Relaxed crystal structures

CaFe3O6 (C2/m), relaxed in r2SCAN:
{"group": "C2/m", "cell": {"a": 4.969, "b": 8.868, "c": 5.712, "beta": 106.05}, "sites": [["Ca", "2d", 0, 0.5, 0.5], ["Fe", "2a", 0, 0, 0], ["Fe", "4g", 0, 0.3265, 0], ["O", "4i", 0.7404, 0, 0.1832], ["O", "8j", 0.2221, 0.1555, 0.19]]}

Ca5Fe3O12 (P1), relaxed in r2SCAN:
{"group": "P1", "cell": {"a": 5.366, "b": 5.491, "c": 7.759, "alpha": 90.49, "beta": 90.29, "gamma": 90.21}, "sites": [["Ca", "1a", 0, 0, 0], ["Ca", "1a", 0.0184, 0.1034, 0.5063], ["Ca", "1a", 0.4738, 0.6036, 0.5126], ["Ca", "1a", 0.5132, 0.0491, 0.257], ["Ca", "1a", 0.5348, 0.4969, 0.0043], ["Fe", "1a", 0.0241, 0.5525, 0.229], ["Fe", "1a", 0.4918, 0.0562, 0.7558], ["Fe", "1a", 0.9891, 0.5482, 0.7505], ["O", "1a", 0.1148, 0.5801, 0.0095], ["O", "1a", 0.1815, 0.8217, 0.3092], ["O", "1a", 0.2097, 0.8282, 0.7159], ["O", "1a", 0.2817, 0.374, 0.3033], ["O", "1a", 0.2838, 0.342, 0.7126], ["O", "1a", 0.4303, 0.0717, 0.977], ["O", "1a", 0.5865, 0.0303, 0.5395], ["O", "1a", 0.7352, 0.7535, 0.8088], ["O", "1a", 0.7464, 0.7273, 0.2055], ["O", "1a", 0.8057, 0.2761, 0.809], ["O", "1a", 0.8441, 0.2792, 0.2053], ["O", "1a", 0.9071, 0.5267, 0.5362]]}

Ca2Fe3O8 (C2/m), relaxed in r2SCAN:
{"group": "C2/m", "cell": {"a": 10.143, "b": 5.957, "c": 6.119, "beta": 124}, "sites": [["Ca", "4i", 0.1475, 0, 0.4415], ["Fe", "2b", 0, 0.5, 0], ["Fe", "4e", 0.25, 0.25, 0], ["O", "4i", 0.4295, 0, 0.2103], ["O", "4i", 0.8793, 0, 0.1886], ["O", "8j", 0.1694, 0.2689, 0.2014]]}

Ca3Mn2Fe3O12 (P1), relaxed in r2SCAN:
{"group": "P1", "cell": {"a": 5.864, "b": 7.644, "c": 6.285, "alpha": 100.49, "beta": 62.5, "gamma": 79.3}, "sites": [["Ca", "1a", 0.241, 0.101, 0.448], ["Ca", "1a", 0.7436, 0.8832, 0.5505], ["Ca", "1a", 0.4086, 0.4773, 0.5039], ["Mn", "1a", 0.1579, 0.3354, 0.0172], ["Mn", "1a", 0.8291, 0.6745, 0.0002], ["Fe", "1a", -0.0057, 0.0042, 0.0051], ["Fe", "1a", 0.6728, 0.3147, -0.0376], ["Fe", "1a", 0.3367, 0.6843, 0.0178], ["O", "1a", 0.8411, 0.2641, 0.1897], ["O", "1a", 0.147, 0.7463, 0.8141], ["O", "1a", 0.3189, 0.3029, 0.2137], ["O", "1a", 0.6821, 0.7044, 0.801], ["O", "1a", 0.9922, 0.6011, 0.1917], ["O", "1a", 0.0159, 0.4044, 0.8051], ["O", "1a", 0.521, 0.6095, 0.1949], ["O", "1a", 0.4727, 0.3965, 0.8088], ["O", "1a", 0.6878, 0.9239, 0.2002], ["O", "1a", 0.2966, 0.0834, 0.8139], ["O", "1a", 0.1127, 0.941, 0.2123], ["O", "1a", 0.8758, 0.0582, 0.7853]]}
